Relaxed surfaces of LuVO4 (I41/amd)

Miller indices refer to the conventional cell with roughly a = 7.0 Å, c = 6.2 Å. A slab's termination, or an adsorbate's site, needn't be the most stable one. Unless it was free, the lattice is the bulk crystal's, which may come from another functional.

A (310) slab (10 Lu, 40 O and 10 V atoms), relaxed in r2SCAN:
60
Lattice="6.2143 0 0 -3.1071 11.0944 0 0 0 27.7125" pbc="T T F"
O 3.629 0.319 7.665
O 1.076 1.577 8.312
V 2.35 0.551 8.754
O -0.365 7.847 8.787
Lu 5.456 0.433 8.982
O -1.794 10.294 9.167
O 1.959 9.455 9.432
O 0.421 4.557 9.926
V 0.778 8.253 9.906
Lu -2.261 8.315 10.044
O 3.38 1.022 10.094
O 1.914 7.01 10.289
O 4.324 6.167 10.55
O -0.332 1.209 10.967
V -0.747 4.959 11.032
Lu 2.311 5.017 11.176
O -0.259 8.698 11.217
O 4.308 3.717 11.397
O 1.847 2.908 11.813
O 3.451 9.005 12.049
V 0.771 1.65 12.208
Lu 3.866 1.673 12.151
O 0.28 5.425 12.343
O 1.869 0.413 12.626
O 1.261 10.661 12.864
O 2.783 5.699 13.181
Lu -0.743 9.43 13.289
V 2.338 9.419 13.284
O -0.314 2.069 13.445
O 1.257 8.177 13.705
O -1.257 7.355 14.008
O 3.421 2.368 14.268
Lu 0.743 6.102 14.424
V 3.876 6.113 14.429
O 3.431 9.833 14.531
O -1.261 4.871 14.848
O 1.239 4.025 15.086
O -0.28 10.108 15.369
V 2.336 2.787 15.504
Lu -0.758 2.764 15.562
O 2.764 6.528 15.664
O 1.26 1.53 15.899
O 5.013 0.721 16.315
O 0.259 6.834 16.496
Lu -2.311 10.515 16.536
O 3.439 3.228 16.746
V 0.747 10.574 16.681
O 1.89 9.365 17.162
O -1.914 8.522 17.423
O -0.272 3.416 17.619
Lu 2.261 7.217 17.669
V -0.778 7.279 17.806
O -0.421 10.975 17.786
O 4.255 6.077 18.281
O 1.794 5.238 18.545
Lu 3.866 4.005 18.73
O 0.365 7.685 18.926
V 0.758 3.886 18.959
O 2.031 2.861 19.401
O -0.522 4.119 20.047
